Relaxed crystal structures

LiCa2Ga (Amm2), relaxed in r2SCAN:
{"group": "Amm2", "cell": {"a": 4.884, "b": 3.956, "c": 11.53}, "sites": [["Li", "2b", 0.5, 0, 0.57], ["Ca", "2a", 0, 0, 0.1624], ["Ca", "2b", 0.5, 0, 0.8706], ["Ga", "2a", 0, 0, 0.4474]]}

LiCa2Ga (Pmma), relaxed in r2SCAN:
{"group": "Pmma", "cell": {"a": 4.405, "b": 4.27, "c": 12.408}, "sites": [["Ga", "2e", 0.25, 0, 0.4374], ["Ca", "2e", 0.25, 0, 0.1767], ["Li", "2f", 0.25, 0.5, 0.9334], ["Ca", "2f", 0.25, 0.5, 0.6271]]}

LiSr2In (Fm-3m), relaxed in r2SCAN:
{"group": "Fm-3m", "cell": {"a": 8.204}, "sites": [["Li", "4a", 0, 0, 0], ["Sr", "8c", 0.25, 0.25, 0.25], ["In", "4b", 0.5, 0.5, 0.5]]}

LiBa2In (Fm-3m), relaxed in r2SCAN:
{"group": "Fm-3m", "cell": {"a": 8.607}, "sites": [["Li", "4a", 0, 0, 0], ["Ba", "8c", 0.25, 0.25, 0.25], ["In", "4b", 0.5, 0.5, 0.5]]}

NaCa2In (Fm-3m), relaxed in r2SCAN:
{"group": "Fm-3m", "cell": {"a": 7.89}, "sites": [["Na", "4a", 0, 0, 0], ["Ca", "8c", 0.25, 0.25, 0.25], ["In", "4b", 0.5, 0.5, 0.5]]}

LiCa2In (Cmcm), relaxed in r2SCAN:
{"group": "Cmcm", "cell": {"a": 7.786, "b": 11.03, "c": 5.458}, "sites": [["Li", "4c", 0, 0.8592, 0.25], ["Ca", "8g", 0.2609, 0.1174, 0.25], ["In", "4c", 0, 0.3512, 0.25]]}

LiMg2In (Cmcm), relaxed in r2SCAN:
{"group": "Cmcm", "cell": {"a": 6.277, "b": 10.804, "c": 4.913}, "sites": [["Li", "4c", 0, 0.8318, 0.25], ["Mg", "8g", 0.2485, 0.0879, 0.25], ["In", "4c", 0, 0.3325, 0.25]]}
